Relaxed crystal structures

Ag2CdSiO4 (Pmn21), relaxed in r2SCAN+rVV10:
{"group": "Pmn2_1", "cell": {"a": 6.37, "b": 6.411, "c": 5.392}, "sites": [["Ag", "4b", 0.2327, 0.3842, 0.985], ["Cd", "2a", 0.5, 0.8807, 1.0218], ["Si", "2a", 0, 0.8429, 0.017], ["O", "4b", 0.2102, 0.7264, 0.9086], ["O", "2a", 0, 0.0862, 0.9263], ["O", "2a", 0.5, 0.1714, 0.8192]]}

Na2ZnSiO4 (Pc), relaxed in r2SCAN+rVV10:
{"group": "Pn", "cell": {"a": 6.996, "b": 5.414, "c": 5.206, "beta": 90.18}, "sites": [["Na", "2a", 0.125, 0.1814, 0.495], ["Na", "2a", 0.88, 0.3147, 0.9999], ["Zn", "2a", 0.8745, 0.6883, 0.5098], ["Si", "2a", 0.1269, 0.8133, 0.0143], ["O", "2a", 0.1008, 0.7905, 0.3256], ["O", "2a", 0.1537, 0.1044, 0.9345], ["O", "2a", 0.3191, 0.6593, 0.9317], ["O", "2a", 0.9325, 0.7088, 0.8774]]}

CaMgSi2N4 (Pc), relaxed in r2SCAN+rVV10:
{"group": "Pn", "cell": {"a": 6.86, "b": 5.269, "c": 5.085, "beta": 89.94}, "sites": [["Ca", "2a", 0.623, 0.8186, 0.975], ["Mg", "2a", 0.3783, 0.6648, 0.4877], ["Si", "2a", 0.1259, 0.8049, -0.0023], ["Si", "2a", 0.8754, 0.6785, 0.4972], ["N", "2a", 0.0929, 0.7584, 0.3358], ["N", "2a", 0.9244, 0.6932, 0.8318], ["N", "2a", 0.6612, 0.8658, 0.4452], ["N", "2a", 0.3258, 0.6304, 0.8955]]}

Mg3Al2Si3N8 (P21), relaxed in r2SCAN+rVV10:
{"group": "P2_1", "cell": {"a": 12.632, "b": 4.993, "c": 6.105, "beta": 119.24}, "sites": [["Mg", "2a", 0.3357, 0.996, 0.3367], ["Mg", "2a", 0.8339, 0.99, 0.3339], ["Mg", "2a", 0.1662, 0.4892, 0.1696], ["Al", "2a", 0.4242, 0.5014, 0.1731], ["Al", "2a", 0.6613, 0.5032, 0.1619], ["Si", "2a", 0.0785, 0.0031, 0.3279], ["Si", "2a", 0.5803, 0.004, 0.3271], ["Si", "2a", 0.9213, 0.5029, 0.1689], ["N", "2a", 0.3475, 0.4095, 0.3589], ["N", "2a", 0.8365, 0.4171, 0.3334], ["N", "2a", 0.0607, 0.3474, 0.3147], ["N", "2a", 0.5801, 0.353, 0.3131], ["N", "2a", 0.1524, 0.9143, 0.1538], ["N", "2a", 0.4306, 0.8806, 0.1669], ["N", "2a", 0.6564, 0.8813, 0.1681], ["N", "2a", 0.9386, 0.8481, 0.1913]]}

Mg2GeSiN4 (Pc), relaxed in r2SCAN+rVV10:
{"group": "Pn", "cell": {"a": 6.518, "b": 5.374, "c": 5.07, "beta": 90.14}, "sites": [["Mg", "2a", 0.623, 0.8382, 0.99], ["Mg", "2a", 0.3769, 0.6691, 0.491], ["Si", "2a", 0.1248, 0.8215, 0.0008], ["Ge", "2a", 0.8733, 0.6775, 0.4998], ["N", "2a", 0.1053, 0.8043, 0.3434], ["N", "2a", 0.9027, 0.6956, 0.8647], ["N", "2a", 0.6442, 0.8656, 0.404], ["N", "2a", 0.3452, 0.6564, 0.9041]]}

MgBeSi2N4 (Pc), relaxed in r2SCAN+rVV10:
{"group": "Pn", "cell": {"a": 6.107, "b": 5.141, "c": 4.802, "beta": 90.05}, "sites": [["Mg", "2a", 0.623, 0.832, 0.99], ["Be", "2a", 0.3686, 0.6558, 0.5078], ["Si", "2a", 0.1252, 0.8161, 0.0041], ["Si", "2a", 0.8739, 0.6653, 0.5038], ["N", "2a", 0.1188, 0.7868, 0.3667], ["N", "2a", 0.9009, 0.6564, 0.8654], ["N", "2a", 0.6356, 0.8501, 0.4253], ["N", "2a", 0.3465, 0.6465, 0.8716]]}

MgAl2SiN4 (Pc), relaxed in r2SCAN+rVV10:
{"group": "Pn", "cell": {"a": 6.2, "b": 5.415, "c": 4.983, "beta": 89.96}, "sites": [["Al", "2a", 0.125, 0.1569, 0.5], ["Al", "2a", 0.8749, 0.3239, -0.0003], ["Mg", "2a", 0.8731, 0.6663, 0.4914], ["Si", "2a", 0.1241, 0.8344, 0.0032], ["N", "2a", 0.1399, 0.8398, 0.3525], ["N", "2a", 0.1084, 0.1355, 0.8785], ["N", "2a", 0.3617, 0.6987, 0.8785], ["N", "2a", 0.8875, 0.6657, 0.915]]}

MgAl2SiN4 (P21), relaxed in r2SCAN+rVV10:
{"group": "P2_1", "cell": {"a": 10.667, "b": 4.98, "c": 6.297, "beta": 88.97}, "sites": [["Mg", "2a", 0.0433, 0.987, 0.6261], ["Mg", "2a", 0.205, 0.4873, 0.1305], ["Si", "2a", 0.0369, -0.0021, 0.1222], ["Si", "2a", 0.2129, 0.4994, 0.6377], ["Al", "2a", 0.2917, -0.0039, 0.8795], ["Al", "2a", 0.2897, -0.0038, 0.3856], ["Al", "2a", 0.4578, 0.4966, 0.3808], ["Al", "2a", 0.4593, 0.4963, 0.8723], ["N", "2a", 0.028, 0.3442, 0.0952], ["N", "2a", 0.0525, 0.4078, 0.6494], ["N", "2a", 0.222, 0.8491, 0.6346], ["N", "2a", 0.1981, 0.9111, 0.1379], ["N", "2a", 0.2887, 0.3756, 0.4084], ["N", "2a", 0.2937, 0.375, 0.8559], ["N", "2a", 0.4561, 0.8784, 0.3743], ["N", "2a", 0.4623, 0.8783, 0.8777]]}
